Relaxed structures: Fm-3m Al(111) on P63/mmc Al5C3N(0001)

4 cells of Al(111) on 3 of Al5C3N(0001), with [1-10] along [1-100]; the film is strained by +2.3% and +2.3% in the plane and −1.7% along its normal. The learned potential PET-MAD placed the film on the substrate, for up to three pairs of terminations. DFT then relaxed up to 6 Å on each side of the interface, with the rest of the substrate held and the rest of the film rigid, and the same atoms of each slab alone.

The interface (Al54C18N6), relaxed in r2SCAN+rVV10:
78
Lattice="0 5.7543 0 -4.9834 -2.8772 0 0 0 46.08" pbc="T T F"
N -3.32 -0.003 6.597
N -4.981 2.874 6.597
N -1.659 2.874 6.597
Al -4.982 0.956 6.736
Al -1.66 0.956 6.736
Al -3.321 3.833 6.736
Al -3.321 -0.004 8.627
Al -4.982 2.873 8.627
Al -1.66 2.873 8.627
C -4.981 0.955 8.947
C -1.659 0.955 8.947
C -3.32 3.832 8.947
Al -3.322 -1.918 10.859
Al -1.661 0.959 10.859
Al 0 3.836 10.859
C -3.322 0 11.849
C 0 0 11.849
C -1.661 2.877 11.849
Al -1.661 -0.959 12.841
Al -3.322 1.918 12.841
Al 0 1.918 12.841
C -1.661 -0.959 14.756
C -3.322 1.918 14.756
C 0 1.918 14.756
Al -3.322 0 15.048
Al 0 0 15.048
Al -1.661 2.877 15.048
Al -1.661 -0.959 17.038
N -3.322 0 17.038
N 0 0 17.038
Al -3.322 1.918 17.038
Al 0 1.918 17.038
N -1.661 2.877 17.038
Al -3.322 0 19.029
Al 0 0 19.029
Al -1.661 2.877 19.029
C -1.661 -0.959 19.321
C -3.322 1.918 19.321
C 0 1.918 19.321
Al -1.658 -0.921 21.236
Al -3.288 1.898 21.236
Al -0.032 1.9 21.236
C -3.3 0.012 22.233
C -0.019 0.011 22.232
C -1.658 2.853 22.233
Al -4.98 0.959 23.186
Al -3.32 3.836 23.179
Al -1.658 0.959 23.32
C -4.978 0.958 25.086
C -3.317 3.835 25.074
C -1.656 0.958 25.344
Al -3.389 -0.047 25.493
Al -4.904 2.838 25.492
Al -1.659 2.96 25.49
Al -1.658 0.96 27.456
Al -4.104 -0.431 28.235
Al -4.224 2.422 28.249
Al -1.672 3.774 28.234
Al -3.345 -1.919 30.455
Al -0.883 -0.454 30.463
Al -3.317 0.981 30.465
Al -0.845 2.372 30.479
Al -2.51 -0.464 32.755
Al -0.019 0.974 32.755
Al -2.51 2.413 32.755
Al -0.019 3.851 32.755
Al -4.172 -0.464 35.014
Al -1.68 0.974 35.014
Al -4.172 2.413 35.014
Al -1.68 3.851 35.014
Al -3.34 -1.904 37.269
Al -0.848 -0.465 37.269
Al -3.34 0.973 37.269
Al -0.848 2.412 37.269
Al -2.514 -0.46 39.556
Al -0.022 0.978 39.556
Al -2.514 2.417 39.556
Al -0.022 3.855 39.556

The strained slab of Fm-3m Al(111) alone (Al24), relaxed in r2SCAN+rVV10:
24
Lattice="0 5.7543 0 -4.9834 -2.8772 0 0 0 25.6" pbc="T T F"
Al -4.146 -0.466 7.092
Al -1.655 0.973 7.092
Al -4.146 2.412 7.092
Al -1.655 3.85 7.092
Al -3.32 -1.911 9.387
Al -0.829 -0.472 9.387
Al -3.32 0.967 9.387
Al -0.829 2.405 9.387
Al -2.492 -0.471 11.67
Al 0 0.968 11.67
Al -2.492 2.406 11.67
Al 0 3.845 11.67
Al -4.153 -0.471 13.929
Al -1.661 0.968 13.929
Al -4.153 2.406 13.929
Al -1.661 3.845 13.929
Al -3.321 -1.91 16.184
Al -0.829 -0.472 16.184
Al -3.321 0.967 16.184
Al -0.829 2.405 16.184
Al -2.495 -0.467 18.471
Al -0.003 0.972 18.471
Al -2.495 2.41 18.471
Al -0.003 3.849 18.471

The interface (Al54C18N6), relaxed in r2SCAN+rVV10:
78
Lattice="0 5.7543 0 -4.9834 -2.8772 0 0 0 46.08" pbc="T T F"
Al -3.323 -0.001 6.526
Al -1.662 2.876 6.526
Al -0.001 5.753 6.526
C -3.323 1.917 6.769
C -0.001 1.917 6.769
C -1.662 4.794 6.769
Al -4.98 -0.961 8.711
Al -3.319 1.916 8.711
Al -1.658 4.793 8.711
C -3.321 -0.002 9.718
C -4.983 2.875 9.718
C -1.66 2.875 9.718
Al -1.661 0.958 10.703
Al -3.322 3.835 10.703
Al 0 3.835 10.703
C -3.322 -1.918 12.617
C -1.661 0.959 12.617
C 0 3.836 12.617
Al -3.322 0 12.908
Al 0 0 12.908
Al -1.661 2.877 12.908
Al -3.322 -1.918 14.899
N -3.322 0 14.899
N 0 0 14.899
Al -1.661 0.959 14.899
N -1.661 2.877 14.899
Al 0 3.836 14.899
Al -3.322 0 16.889
Al 0 0 16.889
Al -1.661 2.877 16.889
C -3.322 -1.918 17.181
C -1.661 0.959 17.181
C 0 3.836 17.181
Al -3.322 -1.918 19.097
Al -1.661 0.959 19.097
Al 0 3.836 19.097
C -3.322 0 20.088
C 0 0 20.088
C -1.661 2.877 20.088
Al -4.983 -0.963 21.086
Al -1.657 -0.956 21.084
Al -3.327 1.921 21.085
C -4.982 -0.972 23.003
C -1.649 -0.952 23.001
C -3.333 1.925 23.001
Al -3.32 0.001 23.303
Al -1.661 2.878 23.301
Al 0 5.753 23.288
N -3.32 0 25.264
Al -3.286 1.899 25.261
Al 0 1.96 25.255
N -1.661 2.876 25.259
Al -1.693 4.773 25.268
N -4.981 -2.875 25.485
Al -0.002 0.006 27.584
Al -2.436 -1.385 28.237
Al -0.015 2.815 28.239
Al -2.566 1.478 28.253
Al -4.163 -1.454 30.488
Al -1.652 0.032 30.471
Al -4.205 1.471 30.472
Al -1.683 2.886 30.471
Al -3.339 0.022 32.766
Al -0.847 1.46 32.766
Al -3.339 2.899 32.766
Al -0.847 4.338 32.766
Al -2.508 -1.417 35.025
Al -0.016 0.022 35.025
Al -2.508 1.46 35.025
Al -0.016 2.899 35.025
Al -4.168 -1.418 37.28
Al -1.676 0.021 37.28
Al -4.168 1.46 37.28
Al -1.676 2.898 37.28
Al -3.342 0.026 39.567
Al -0.85 1.465 39.567
Al -3.342 2.903 39.567
Al -0.85 4.342 39.567
